Relaxed structures: Pbca HfO2(011) on P3121 GaPO4(10-10)

1 cell of HfO2(011) on 1 of GaPO4(10-10), with [100] along [1-210]; the film is strained by −1.9% and −3.9% in the plane and +2.2% along its normal. The learned potential PET-MAD placed the film on the substrate, for up to three pairs of terminations. DFT then relaxed up to 6 Å on each side of the interface, with the rest of the substrate held and the rest of the film rigid, and the same atoms of each slab alone.

The interface (15 Ga, 32 Hf, 124 O and 15 P atoms), relaxed in r2SCAN+rVV10:
186
Lattice="4.8423 0 0 0 11.0317 0 0 0 56" pbc="T T F"
O 4.493 2.232 6.73
O 2.364 1.399 7.864
P 3.863 1.833 7.973
Ga 1.389 0.32 8.846
O 4.492 0.606 8.763
O 3.604 8.827 9.047
O 3.915 2.981 9.082
P 2.81 9.055 10.25
O 1.82 10.299 10.196
O 1.912 7.865 10.675
Ga 3.429 2.827 10.76
O 1.737 2.086 10.923
O 3.676 9.445 11.535
O 3.671 4.29 11.74
O 4.412 1.424 11.954
O 4.296 6.685 12.061
Ga 1.127 7.382 12.201
P 1.09 1.75 12.278
Ga 3.424 10.819 12.627
P 3.524 5.516 12.652
O 2.058 5.906 12.835
O 1.767 0.549 12.925
O 1.188 2.978 13.168
O 1.146 8.8 13.386
O 4.077 5.123 14.034
O 4.194 10.399 14.225
Ga 0.229 3.677 14.558
P 0.236 9.193 14.558
O 4.194 7.987 14.892
O 4.077 2.231 15.082
O 1.139 9.586 15.731
O 1.246 4.31 15.927
O 2.047 1.446 16.255
O 1.823 6.722 16.26
P 3.514 1.839 16.451
Ga 3.517 7.354 16.457
Ga 1.096 0 16.854
P 1.093 5.516 16.859
O 4.245 0.633 17.05
O 4.468 5.908 17.056
O 3.668 3.044 17.383
O 3.561 8.8 17.58
O 1.656 5.123 18.228
O 1.773 10.399 18.419
Ga 2.65 3.677 18.752
P 2.657 9.193 18.752
O 1.773 7.987 19.085
O 1.656 2.231 19.276
O 3.561 9.586 19.924
O 3.668 4.31 20.12
O 4.468 1.446 20.448
O 4.245 6.722 20.454
P 1.093 1.839 20.644
Ga 1.096 7.354 20.65
Ga 3.517 0 21.047
P 3.514 5.516 21.053
O 1.823 0.633 21.244
O 2.047 5.908 21.249
O 1.246 3.044 21.577
O 1.139 8.8 21.773
O 4.077 5.123 22.422
O 4.194 10.399 22.612
Ga 0.229 3.677 22.945
P 0.236 9.193 22.945
O 4.194 7.987 23.279
O 4.077 2.231 23.469
O 1.444 4.428 24.033
O 1.142 9.573 24.13
O 1.864 6.894 24.449
O 2.141 1.378 24.811
P 3.623 1.766 24.876
Ga 3.52 7.562 24.931
P 1.225 5.617 24.967
O 4.515 5.859 25.111
O 4.374 0.551 25.399
Ga 1.229 10.906 25.413
O 3.879 2.936 25.848
O 1.841 5.193 26.291
Ga 3.551 4.596 26.393
O 3.577 8.577 26.41
O 1.746 10.176 26.962
O 4.431 5.49 27.611
P 2.523 8.966 27.56
O 1.581 7.749 27.71
O 3.144 9.302 28.883
O 2.469 5.245 29.084
P 3.998 5.242 29.099
Ga 1.54 6.822 29.339
O 4.652 3.956 29.491
O 4.586 6.501 29.775
O 3.053 2.31 30.924
O 1.849 7.467 30.953
Hf 2.741 9.299 31.255
Hf 4.54 3.435 31.524
O 1.431 10.734 31.56
O 3.889 10.852 31.771
O 3.625 5.204 31.87
O 1.224 4.843 31.986
O 4.431 8.465 32.036
Hf 0.205 6.579 32.3
Hf 2.577 1.194 32.461
O 0.74 2.151 32.599
O 2.103 9.027 33.253
Hf 0.242 10.121 33.256
O 3.352 2.991 33.466
Hf 2.505 4.833 33.615
O 3.801 6.459 33.997
O 1.344 6.571 34.049
O 3.792 0.545 34.202
O 1.404 0.522 34.318
O 0.743 4.137 34.549
Hf 0.178 2.196 34.636
Hf 2.645 7.985 34.919
O 4.537 8.945 34.873
O 3.095 4.779 35.705
Hf 0.146 5.756 35.704
Hf 2.651 0.428 36.005
O 2.106 9.542 36.149
O 1.42 2.109 36.322
O 3.843 2.191 36.428
O 1.419 7.204 36.551
O 3.824 7.275 36.657
O 4.519 10.874 36.834
Hf 0.22 8.947 36.971
Hf 2.581 3.626 37.287
O 0.681 4.6 37.263
O 2.12 0.465 38.073
Hf 0.222 1.436 38.051
Hf 2.576 7.147 38.368
O 3.123 5.221 38.503
O 3.814 8.821 38.682
O 1.377 8.893 38.788
O 3.801 2.871 38.91
O 1.396 2.944 39.017
O 0.702 6.543 39.195
Hf 0.157 4.616 39.331
O 4.54 0.267 39.624
Hf 2.639 10.328 39.648
O 3.101 7.166 40.434
Hf 0.158 8.139 40.411
Hf 2.645 2.816 40.726
O 2.095 0.892 40.862
O 1.405 4.49 41.042
O 3.843 4.561 41.148
O 1.419 9.574 41.271
O 3.824 9.645 41.378
O 4.519 2.212 41.554
Hf 0.22 0.286 41.691
Hf 2.581 5.996 42.007
O 0.681 6.97 41.984
O 2.12 2.834 42.794
Hf 0.222 3.806 42.771
Hf 2.576 9.517 43.088
O 3.123 7.591 43.223
O 3.814 0.16 43.403
O 1.377 0.232 43.508
O 3.801 5.241 43.631
O 1.396 5.314 43.737
O 0.718 8.914 43.897
Hf 0.158 7 44.061
Hf 2.644 1.688 44.377
O 4.508 2.7 44.381
O 3.186 9.437 45.148
Hf 0.134 10.503 45.092
Hf 2.61 5.213 45.432
O 1.994 3.291 45.524
O 1.43 6.888 45.741
O 3.904 6.785 45.92
O 1.43 0.865 46.014
O 3.812 0.966 46.029
Hf 0.254 2.535 46.475
O 4.23 4.365 46.742
O 0.865 9.439 46.688
Hf 2.666 8.274 46.8
O 2.022 5.233 47.491
Hf 0.229 6.218 47.732
Hf 2.467 0.79 47.83
O 3.367 10.02 47.864
O 1.51 2.627 48.114
O 3.946 2.098 48.28
O 3.869 7.688 48.339
Hf 3.108 3.915 48.475
O 1.454 7.724 48.456
Hf 0.276 9.345 48.57
O 1.215 10.974 49.151
O 4.436 5.107 49.279

The strained slab of Pbca HfO2(011) alone (32 Hf and 64 O atoms), relaxed in r2SCAN+rVV10:
96
Lattice="4.8423 0 0 0 11.0317 0 0 0 32" pbc="T T F"
O 3.137 2.265 6.756
O 1.509 7.425 6.887
Hf 2.457 9.054 7.448
Hf 4.47 3.454 7.547
O 1.281 10.671 7.575
O 3.625 5.264 7.746
O 3.709 10.715 7.693
O 1.216 4.744 7.94
Hf 0.259 6.578 8.21
O 4.197 8.376 8.177
Hf 2.511 1.148 8.299
O 0.711 2.128 8.538
Hf 0.069 10.124 9.229
O 3.356 3.003 9.292
O 1.869 8.961 9.339
Hf 2.482 4.831 9.555
O 3.767 6.4 10
O 1.306 6.507 10.02
O 3.673 0.58 10.111
O 1.304 0.475 10.29
O 0.737 4.073 10.51
Hf 0.13 2.152 10.598
Hf 2.598 7.901 10.931
O 4.395 8.958 10.882
O 3.062 4.679 11.654
Hf 0.094 5.684 11.655
Hf 2.578 0.363 11.967
O 2.02 9.484 12.136
O 1.357 2.047 12.291
O 3.779 2.129 12.399
O 1.354 7.142 12.521
O 3.76 7.213 12.628
O 4.455 10.812 12.804
Hf 0.156 8.885 12.942
O 0.616 4.538 13.234
Hf 2.517 3.563 13.257
O 2.056 0.402 14.044
Hf 0.157 1.374 14.021
Hf 2.512 7.085 14.338
O 3.058 5.159 14.473
O 3.749 8.759 14.653
O 1.313 8.831 14.758
O 3.736 2.809 14.881
O 1.331 2.882 14.987
O 0.638 6.481 15.165
Hf 0.093 4.553 15.301
O 4.476 0.205 15.594
Hf 2.575 10.266 15.618
O 3.037 7.104 16.405
Hf 0.094 8.077 16.381
Hf 2.58 2.754 16.697
O 2.031 0.83 16.833
O 1.341 4.428 17.012
O 3.779 4.499 17.119
O 1.354 9.512 17.242
O 3.76 9.583 17.348
O 4.455 2.15 17.525
Hf 0.156 0.223 17.662
Hf 2.517 5.933 17.977
O 0.616 6.907 17.954
Hf 0.157 3.744 18.741
O 2.056 2.772 18.764
Hf 2.512 9.455 19.059
O 3.058 7.529 19.193
O 3.749 0.097 19.373
O 1.313 0.169 19.479
O 3.736 5.179 19.601
O 1.331 5.252 19.707
O 0.654 8.852 19.867
Hf 0.093 6.937 20.032
Hf 2.58 1.626 20.348
O 4.443 2.638 20.351
O 3.122 9.374 21.118
Hf 0.07 10.441 21.062
Hf 2.545 5.151 21.403
O 1.93 3.229 21.494
O 1.366 6.825 21.711
O 3.84 6.723 21.891
O 1.365 0.803 21.984
O 3.748 0.904 22
Hf 0.19 2.473 22.446
O 4.166 4.303 22.713
O 0.801 9.377 22.659
Hf 2.602 8.212 22.77
O 1.958 5.171 23.462
Hf 0.165 6.156 23.703
Hf 2.402 0.728 23.8
O 3.302 9.958 23.835
O 1.446 2.565 24.085
O 3.882 2.036 24.251
O 3.805 7.626 24.309
Hf 3.043 3.853 24.445
O 1.39 7.662 24.426
Hf 0.211 9.283 24.541
O 1.151 10.912 25.122
O 4.372 5.045 25.25
